Relaxed structures from a DFT study of the aqueous oxidation of the Si-C bond of Si(OSiH3)3-CH3 (a cluster model of a low-k organosilicate) by H2SO5; 3 further explicit waters, its parts already together

They can include metastable forms and fragments. Learned potentials proposed many of the starting structures.

The reactants' complex (1 C, 20 H, 11 O, 1 S and 4 Si atoms, singlet), relaxed in B3LYP-D4 in a continuum of water:
37
pbc="F F F"
Si 1.321 1.479 -2.315
O 1.481 0.406 -1.057
Si 1.017 -1.106 -0.6
O -0.531 -1.345 -1.106
Si -1.413 -1.861 -2.419
O 0.944 -1.096 1.022
Si 1.634 -1.459 2.473
C 2.163 -2.377 -1.265
O -2.434 -0.645 0.78
O -3.208 -0.157 -0.326
S -3.061 1.506 -0.471
O -3.812 1.69 -1.69
O -1.624 1.755 -0.592
O -3.636 2.061 0.735
O -0.302 2.382 1.605
O -1.621 0.817 3.133
O 2.159 1.785 1.333
H 1.069 2.82 -1.748
H 0.209 1.056 -3.194
H 2.588 1.491 -3.083
H -2.496 -2.737 -1.924
H -1.971 -0.694 -3.132
H -0.515 -2.619 -3.321
H 1.058 -0.564 3.501
H 3.102 -1.274 2.4
H 1.33 -2.868 2.817
H 1.848 -3.387 -0.957
H 2.189 -2.341 -2.366
H 3.185 -2.201 -0.892
H -1.617 -0.948 0.312
H -2.019 0.246 2.446
H -0.755 2.177 0.731
H 0.7 2.149 1.517
H -1.096 0.222 3.692
H -0.747 1.758 2.294
H 2.712 2.569 1.19
H 2.149 1.309 0.477

The products' complex (1 C, 20 H, 11 O, 1 S and 4 Si atoms, singlet), relaxed in B3LYP-D4 in a continuum of water:
37
pbc="F F F"
Si -0.724 3.421 2.454
O 0.06 2.17 1.715
Si 0.112 0.785 0.896
O -1.105 -0.197 1.225
Si -2.646 -0.639 1.616
O 1.539 0.064 1.264
Si 2.782 0.385 2.341
C 1.031 1.853 -1.436
O 0.077 1.044 -0.722
O -2.151 -1.825 -1.406
S -2.101 -1.004 -2.618
O -2.07 0.515 -2.136
O -0.871 -1.225 -3.386
O -3.307 -1.076 -3.42
O 1.886 -2.088 -0.386
O -0.274 -3.366 -0.228
O 1.768 -1.194 -2.737
H -0.8 4.562 1.514
H 0.051 3.8 3.656
H -2.088 2.985 2.837
H -2.924 -0.166 2.994
H -3.608 -0.018 0.681
H -2.735 -2.113 1.572
H 3.748 -0.723 2.189
H 3.405 1.681 1.994
H 2.236 0.427 3.716
H 0.803 1.767 -2.505
H 2.051 1.489 -1.249
H 0.947 2.904 -1.122
H 1.828 -1.314 0.23
H -1.253 0.704 -1.581
H 1.876 -1.712 -1.363
H 0.997 -2.632 -0.277
H -0.576 -3.475 0.688
H -0.959 -2.801 -0.668
H 0.806 -1.192 -2.97
H 2.19 -1.795 -3.37

An intermediate (1 C, 20 H, 11 O, 1 S and 4 Si atoms, singlet), relaxed in B3LYP-D4 in a continuum of water:
37
pbc="F F F"
Si 1.229 1.57 3.459
O 1.232 0.683 2.08
Si 0.392 0.484 0.582
O 2.008 0.019 -0.041
Si 3.457 -0.017 0.907
O -0.542 -0.79 1.123
Si -0.318 -1.83 2.4
C -0.25 2.226 0.434
O -0.194 0.204 -1.147
O -0.1 -1.182 -1.581
S 0.853 -1.267 -2.922
O 0.199 -0.496 -3.963
O 0.887 -2.694 -3.127
O 2.128 -0.671 -2.495
O -3.169 -1.013 0.1
O -2.601 -0.591 -4.12
O -2.653 0.561 -1.839
H -0.153 1.745 3.972
H 2.045 0.853 4.469
H 1.821 2.91 3.218
H 4.433 -0.443 -0.12
H 3.359 -1.031 1.966
H 3.788 1.333 1.387
H 1.023 -2.452 2.328
H -0.481 -1.136 3.698
H -1.364 -2.869 2.267
H 0.602 2.923 0.486
H -0.896 2.434 1.304
H -0.821 2.442 -0.477
H 2.104 -0.227 -1.033
H -1.627 -0.6 -4.245
H -3.765 -0.666 0.783
H -2.266 -0.955 0.487
H -2.725 0.104 -2.759
H -2.953 -0.058 -4.851
H -3.021 -0.069 -1.115
H -1.662 0.569 -1.615
